Relaxed structures from a DFT study of an O vacancy near the interface of amorphous Al2O3 on amorphous InGaZn4O7

They can include metastable forms and reference structures, such as a clean host or a free molecule. Learned potentials proposed many of the starting structures, and made any amorphous part.

A periodic cell (Al104Ga22In22O309Zn88), relaxed in HSE06:
545
Lattice="11 11 0 -11 11 0 0 0 25.5228" pbc="T T T"
Zn 3.583 4.403 0.047
Al -7.372 12.344 0.017
Al 3.625 12.339 0.025
Zn 3.582 15.37 0.054
Zn 0.56 1.34 0.162
O -2.427 7.75 0.164
Zn 0.57 12.345 0.174
O -5.421 14.921 0.155
O 5.527 14.882 0.17
O -2.438 18.707 0.206
Al -0.298 4.589 0.333
Al -0.326 15.597 0.327
Zn 2.296 17.933 0.294
Zn 2.264 6.989 0.366
Zn -0.466 7.903 0.436
Zn 5.066 8.364 0.429
Zn -5.891 8.618 0.352
Zn -0.459 18.913 0.418
Ga -4.36 11.471 0.485
Ga 6.643 11.473 0.509
O -3.999 9.704 0.556
O 7.079 9.723 0.582
In -3.508 16.73 0.615
In -3.416 5.815 0.664
O -7.786 8.826 0.744
O 3.146 8.863 0.754
O 3.01 5.611 1.426
O -4.987 7.191 1.411
Zn -2.343 13.191 1.427
Zn 8.617 13.291 1.403
O 3.001 16.61 1.423
O -7.015 12.865 1.668
O 3.958 12.86 1.685
O -0.557 1.549 1.808
O -0.52 12.535 1.831
O -3.218 3.971 2.061
O -0.125 4.481 2.117
O 0.864 7.601 2.099
In -3.239 8.442 2.1
In 7.781 8.474 2.111
O -4.138 12.31 2.097
O 6.875 12.354 2.103
O -3.15 14.849 2.053
O -0.174 15.53 2.118
O 0.876 18.624 2.117
Zn 4.632 6.611 2.173
In -5.225 14.188 2.239
In 5.73 14.189 2.268
Zn 4.474 17.515 2.381
O -2.357 6.573 2.544
Zn 1.389 5.709 2.562
Zn -8.576 8.91 2.575
Zn 2.405 8.888 2.604
Zn 1.361 16.721 2.554
O -3.026 17.456 2.554
Zn -0.241 10.873 2.802
Zn 10.712 10.889 2.752
O -1.452 9.356 2.938
O -1.423 20.299 2.945
O -9.304 10.687 3.031
Ga -7.923 11.988 3.03
Ga 3.066 11.965 3.049
Zn 0.35 2.801 3.143
O 1.708 10.675 3.054
Zn 0.326 13.811 3.155
O -6.041 15.953 3.193
O 4.87 15.868 3.311
Zn -0.487 7.699 3.55
In -2.043 4.819 3.634
O -7.189 7.918 3.619
O 3.839 7.886 3.598
O -4.033 9.568 3.625
O 6.998 9.611 3.633
In -2.1 15.828 3.601
Zn -0.334 18.804 3.66
O 2.206 2.474 3.769
O -6.605 11.03 3.848
O 4.422 11.031 3.844
O 2.182 13.465 3.779
Zn -4.7 11.63 3.851
Zn 6.331 11.659 3.869
O -5.471 13.585 4.328
O 1.984 5.457 4.434
Zn 5.3 8.951 4.407
O 5.585 13.546 4.362
O 1.962 16.496 4.433
In 3.521 3.912 4.517
Zn -5.676 8.913 4.456
Ga -2.351 10.006 4.579
Ga 8.662 10.018 4.601
In 3.422 14.876 4.643
O -0.774 3.382 4.687
O 10.289 11.162 4.743
O -0.792 14.409 4.684
Zn -5.174 16.771 4.735
Zn -5.232 5.706 4.835
O -0.721 11.154 4.783
O -1.052 17.325 4.847
O 0.946 8.371 4.871
O -1.015 6.291 5.01
O 0.986 19.432 4.983
Zn 2.652 7.31 5.057
Zn -9.919 10.396 5.09
Zn 2.655 18.321 5.102
Zn 1.024 10.314 5.208
O -3.405 5.022 5.278
O -3.33 11.422 5.335
O -3.388 16.019 5.305
O 7.704 11.429 5.374
O -4.652 7.361 5.566
O 6.393 7.393 5.552
In 0.42 4.826 5.729
Zn -6.753 11.466 5.736
Zn 4.267 11.468 5.731
In 0.371 15.865 5.699
O -2.062 8.613 5.751
O -2.014 19.633 5.765
Zn -1.565 1.564 5.924
Ga -2.87 6.857 5.901
Zn -1.582 12.551 5.923
Ga -2.844 17.876 5.886
O 4.673 4.7 6.011
O 4.639 15.641 6.084
O -5.901 9.748 6.192
O 5.115 9.746 6.177
O -8.605 11.218 6.229
O 2.414 11.234 6.208
In 6.456 14.223 6.188
In -4.56 14.256 6.169
In -0.248 7.931 6.59
O 1.796 3.586 6.705
O 1.793 14.605 6.65
In -0.242 19.012 6.695
O 3.258 7.736 6.845
O -7.73 7.732 6.875
Zn -4.366 10.826 6.906
Zn 6.641 10.814 6.918
O -5.636 12.474 7.005
O 5.38 12.461 7.024
Zn 1.512 12.678 7.014
Zn 1.523 1.673 7.054
O -2.827 13.457 7.132
O 8.197 13.468 7.149
Zn 5.339 8.133 7.205
Zn -5.658 8.153 7.254
O 0.568 6.163 7.42
O 0.55 17.174 7.379
O 0.739 9.476 7.479
Zn -8.237 9.588 7.478
Zn 2.769 9.59 7.453
O -0.302 1.468 7.601
O -0.303 12.481 7.588
O -2.259 6.917 7.722
O -2.216 17.939 7.71
O 0.779 20.429 7.682
Zn 4.676 5.151 7.908
Zn 4.688 16.13 7.972
Zn 2.329 6.797 8.232
O -4.769 15.054 8.177
O 6.258 15.051 8.189
Zn 2.325 17.8 8.251
O -4.235 9.653 8.438
Ga 1.975 3.845 8.546
O -5.389 6.762 8.546
O 5.614 6.768 8.525
O 6.778 9.662 8.457
Zn -1.306 13.868 8.535
Ga 1.964 14.845 8.508
Zn -1.296 2.868 8.553
Zn 0.042 10.841 8.64
Zn -6.758 12.2 8.579
Zn 4.236 12.197 8.577
Zn 0.043 21.871 8.699
Zn -3.684 5.637 8.837
Zn -4.011 13.386 8.791
Zn 6.999 13.378 8.809
Zn -3.706 16.631 8.834
O -7.151 10.315 8.935
O 3.84 10.312 8.921
O -8.437 13.129 8.919
O 2.552 13.133 8.884
Zn -0.756 16.73 8.948
Zn -0.741 5.726 8.96
O 3.135 5.133 9.104
In -2.669 8.522 9.131
In 8.337 8.528 9.148
O 3.111 16.126 9.104
O -2.222 15.48 9.332
O 0.403 4.021 9.443
O -2.206 4.479 9.351
O 0.391 15.03 9.407
O -1.492 10.134 9.69
O 9.503 10.141 9.727
O 2.368 7.745 9.856
O -5.307 12.419 9.93
O 5.685 12.416 9.934
O 2.394 18.722 9.89
Zn -5.298 10.249 10.092
Zn 5.707 10.255 10.094
O -2.438 13.054 10.072
O 8.564 13.052 10.089
O -0.535 7.128 10.275
O -9.821 10.989 10.303
O 1.176 10.972 10.25
O -0.535 18.125 10.27
O -3.452 7.106 10.415
Zn -5.464 7.284 10.409
Zn 5.532 7.288 10.389
O -3.454 18.098 10.407
In -8.149 9.62 10.699
In 2.853 9.62 10.688
Ga -2.432 11.381 10.814
Ga 8.561 11.387 10.847
In -8.839 12.706 11.007
In 2.148 12.697 10.972
Ga -2.573 3.688 11.116
Ga 1.104 7.267 11.067
Ga -2.573 14.685 11.104
Ga 1.099 18.266 11.076
Zn 3.486 5.115 11.219
O -6.232 8.851 11.249
O 4.767 8.851 11.238
Zn 3.471 16.113 11.23
Zn 0.412 4.408 11.403
Zn -0.212 9.973 11.394
O -3.819 10.395 11.366
O 7.168 10.405 11.391
Ga -5.587 13.474 11.398
Ga 5.404 13.479 11.398
O -4.388 14.898 11.36
O 6.608 14.898 11.364
Zn 0.409 15.405 11.378
Zn -0.214 20.986 11.427
O -7.283 14.194 11.515
O 3.702 14.187 11.487
Zn -2.007 6.962 11.729
Zn -2.009 17.962 11.729
O -7.496 11.321 11.823
O 3.481 11.321 11.82
O -1.399 15.938 11.841
O -1.398 4.94 11.855
O -6.053 6.145 11.95
O 4.957 6.154 11.94
O 1.205 8.82 12.042
O 1.722 5.776 12.054
O 0.729 13.661 12.148
O 1.708 16.768 12.06
O 1.199 19.816 12.052
O 0.735 2.666 12.177
O -1.206 11.431 12.162
O 9.786 11.437 12.197
O -1.587 8.658 12.652
O -1.593 19.654 12.659
Zn -4.531 5.301 12.789
Zn -4.526 16.304 12.782
O -2.54 2.645 12.901
O -2.53 13.644 12.893
Zn -6.268 7.855 12.983
Zn 4.738 7.859 12.978
Zn -3.25 9.589 13.024
Zn 7.748 9.59 13.039
Ga -0.81 1.989 13.143
O -5.36 12.636 13.136
O 5.625 12.641 13.139
Ga -0.806 12.974 13.116
Al -6.871 11.538 13.425
Al 4.114 11.54 13.421
O -3.002 6.243 13.62
O -2.996 17.241 13.617
Zn 0.03 8.584 13.693
Zn 0.025 19.58 13.703
Zn -1.336 5.291 13.807
Zn -1.33 16.284 13.797
O 3.016 7.542 13.887
O 3.011 18.538 13.891
Al 2.017 6.079 14.036
Al 2.012 17.074 14.04
O -4.657 8.332 14.107
O 6.343 8.332 14.112
Ga -3.877 13.427 14.117
Ga 7.115 13.422 14.124
Zn -6.688 14.262 14.076
Zn 4.311 14.253 14.095
Zn 1.572 2.693 14.161
O 2.73 4.436 14.239
O 0.232 6.674 14.239
Zn 1.563 13.702 14.15
O 2.732 15.435 14.241
O 0.23 17.674 14.243
O -6.771 9.991 14.347
O 4.229 9.996 14.346
O -7.805 12.667 14.286
O 3.181 12.667 14.287
O -4.812 15.071 14.341
O 6.185 15.068 14.349
O 0.196 1.256 14.439
O -0.468 3.74 14.405
O 0.192 12.254 14.422
O -0.445 14.747 14.4
O -3.782 10.638 14.614
O 7.21 10.643 14.626
O 1.243 9.636 14.843
O 1.24 20.634 14.852
Al -3.435 7.319 14.979
Al -8.142 8.926 14.954
Al 2.86 8.928 14.951
Al -3.432 18.317 14.978
Al -5.205 9.763 15.257
Al 5.789 9.765 15.266
Al -10.633 11.005 15.572
Al 0.372 11.009 15.561
O -3.199 12.89 15.77
O 7.793 12.888 15.78
O -1.966 7.833 15.85
O -1.965 18.832 15.852
O 4.347 5.691 16.014
O 1.832 6.015 15.995
O -1.281 10.428 15.965
O 9.713 10.426 15.974
Al -2.87 11.182 15.985
Al 8.123 11.181 15.998
O 4.345 16.687 16.02
O 1.827 17.009 16
Al -0.238 3.78 16.12
Al 2.966 4.439 16.148
Al 0.198 6.712 16.062
Al -0.232 14.783 16.118
Al -5.104 15.777 16.059
Al 5.896 15.776 16.064
Al 0.194 17.711 16.065
O -4.19 6.376 16.234
O -6.408 14.245 16.163
O 4.59 14.241 16.171
Al 2.964 15.437 16.155
O -4.187 17.375 16.233
O 1.495 3.262 16.265
O 1.498 14.26 16.271
O -0.892 5.426 16.596
O -7.82 8.414 16.597
O 3.181 8.419 16.596
O -5.666 11.164 16.558
O 5.325 11.161 16.577
O -0.894 16.425 16.596
O -4.642 8.898 16.703
O 6.357 8.9 16.71
O -3.605 4.158 16.985
Al -1.268 8.968 16.969
O -3.603 15.158 16.979
Al -1.272 19.965 16.976
O 0.332 8.194 17.069
O -10.093 11.544 17.073
O 0.917 11.544 17.061
Al -6.158 12.782 17.113
Al 4.84 12.783 17.124
O 0.328 19.19 17.075
O -1.149 13.883 17.249
O -1.153 2.881 17.252
Al 3.502 6.493 17.404
Al 3.505 17.49 17.41
Al 1.62 2.004 17.535
Al -2.45 5.365 17.546
Al 1.623 13.002 17.54
Al -3.036 13.538 17.524
Al 7.961 13.539 17.532
Al -2.452 16.367 17.543
O -3.262 11.008 17.727
O 7.732 11.005 17.741
Al -4.583 7.454 17.795
Al 6.416 7.455 17.795
Al 1.921 8.655 17.835
Al 1.919 19.649 17.834
O 3.065 4.73 17.931
O -7.714 12.53 17.94
O 3.07 15.725 17.94
Al -4.917 10.243 17.976
Al 6.078 10.242 17.993
O 3.289 12.533 17.959
O -4.831 13.338 18.206
O 6.167 13.334 18.218
O -5.984 6.563 18.442
O 5.015 6.561 18.436
O -3.226 6.59 18.57
O 2.411 7.195 18.624
O -3.224 17.596 18.568
O 2.412 18.192 18.627
O -1.516 9.431 18.668
O -1.518 20.43 18.676
O -8.788 10.031 18.842
O 2.213 10.036 18.847
O 1.092 2.942 18.928
O 1.093 13.94 18.934
Al -0.803 3.07 19.106
O -1.833 4.572 19.101
O -5.009 8.819 19.078
O 5.986 8.815 19.085
O -2.21 12.898 19.085
O 8.789 12.895 19.092
Al -0.804 14.075 19.103
O -1.834 15.577 19.101
Al -2.06 11.138 19.235
Al 8.931 11.136 19.248
Al -7.674 11.335 19.246
O -5.915 11.127 19.32
Al 3.327 11.337 19.264
O 5.084 11.117 19.357
Al 2.506 4.186 19.481
Al 2.513 15.18 19.492
Al -5.265 14.099 19.716
Al 5.74 14.089 19.733
O -4.552 4.686 20.059
O 1.136 5.286 20.074
Al -5.811 5.927 20.078
Al 5.188 5.933 20.076
Al -0.998 8.502 20.062
O -7.062 14.108 20.093
O 3.945 14.103 20.119
O -4.553 15.692 20.053
O 1.139 16.287 20.075
Al -2.824 16.627 20.149
Al -0.997 19.505 20.07
Al -2.821 5.62 20.152
O 0.728 8.409 20.152
O 0.729 19.409 20.155
Al 2.025 6.955 20.331
O 10.669 11.247 20.27
O -0.328 11.251 20.261
Al 2.028 17.952 20.334
Al -9.824 10.145 20.42
Al 1.176 10.143 20.427
O -1.673 6.995 20.461
O -1.678 18.002 20.469
O 3.57 5.577 20.633
Al -5.952 8.636 20.563
Al 5.042 8.639 20.571
O -3.245 10.809 20.551
O 7.755 10.802 20.571
O 3.571 16.573 20.641
O -8.558 11.42 20.785
O 2.44 11.419 20.797
O -0.467 3.019 20.946
Al -4.897 11.345 20.854
Al 6.103 11.331 20.898
O -0.472 14.026 20.945
O -7.681 8.325 20.97
O 3.313 8.33 20.971
O -5.109 13.066 21.139
O -5.145 7.15 21.189
O 5.856 7.153 21.191
O 5.906 13.061 21.16
Al 0.575 4.349 21.424
Al 0.574 15.352 21.422
O -1.483 9.184 21.64
O -5.703 9.984 21.648
Al -0.256 1.419 21.676
O 5.31 9.955 21.691
Al -0.252 12.422 21.667
O -1.48 20.182 21.653
Al -6.762 13.631 21.833
Al 4.263 13.624 21.858
O 2.199 3.747 22.036
O -2.619 5.536 22.02
O -2.631 16.549 22.023
O 1.837 6.631 22.13
O 2.187 14.765 22.053
O 1.836 17.636 22.136
Al -1.969 7.285 22.184
Al -2.593 10.484 22.216
Al 8.405 10.476 22.24
Al -1.983 18.299 22.192
O -10.055 10.077 22.361
O 0.94 10.082 22.362
Al 3.283 5.335 22.498
O -1.761 12.121 22.521
O 9.238 12.116 22.538
Al 3.286 16.33 22.509
Al -8.652 11.32 22.574
Al 2.348 11.321 22.588
Al -8.017 8.063 22.734
Al 2.973 8.064 22.739
O -7.046 12.148 22.765
O 3.958 12.143 22.778
O -6.285 15.076 22.8
O 4.716 15.075 22.826
O 1.069 1.616 22.94
O 1.064 12.625 22.935
O -0.206 4.804 22.961
O -3.363 7.914 23.005
O 7.625 7.937 23.02
O -4.164 11.322 22.977
O 6.839 11.309 22.996
O -0.21 15.814 22.958
Al -5.022 7.206 23.077
Al 5.965 7.23 23.082
O -6.788 6.821 23.162
O 4.21 6.825 23.153
Al -2.036 4.577 23.34
O -0.561 7.485 23.26
Al -2.036 15.579 23.325
O -0.57 18.488 23.274
Al -0.39 9.3 23.363
Al 5.066 10.529 23.417
Al -5.929 10.557 23.369
O -3.433 14.37 23.388
O 7.561 14.374 23.404
Al -0.383 20.304 23.365
O -7.741 9.842 23.47
O 3.255 9.837 23.473
Al -3.097 12.647 23.542
Al 7.895 12.651 23.552
Al 0.814 17.355 23.642
Al 0.828 6.357 23.651
Al 1.663 3.275 23.77
Al 1.646 14.271 23.774
O -2.044 9.94 23.881
O 8.968 9.925 23.903
Al -4.952 15.205 23.961
Al 6.048 15.211 24.005
O 2.287 5.087 24.074
O -5.243 8.86 24.067
O 2.283 16.1 24.094
O -4.461 5.873 24.213
O 1.93 7.863 24.2
O 5.745 8.833 24.156
O -4.472 16.872 24.19
O 1.932 18.874 24.199
Al -3.292 8.871 24.541
Al 7.707 8.866 24.578
O -7.956 13.748 24.756
O 3.013 13.736 24.764
Al -8.874 9.57 24.985
Al 2.103 9.571 24.983
O 0.415 3.17 25.098
O -1.913 4.734 25.121
O 0.286 9.536 25.068
O -5.951 11.4 25.062
O 5.059 11.412 25.079
O 0.393 14.178 25.103
O -1.929 15.755 25.102
O 0.305 20.54 25.078
O -2.985 12.445 25.262
O 8.009 12.46 25.271
O 0.357 6.153 25.417
O 0.354 17.161 25.422
O -8.816 11.318 25.491
O 2.172 11.327 25.455
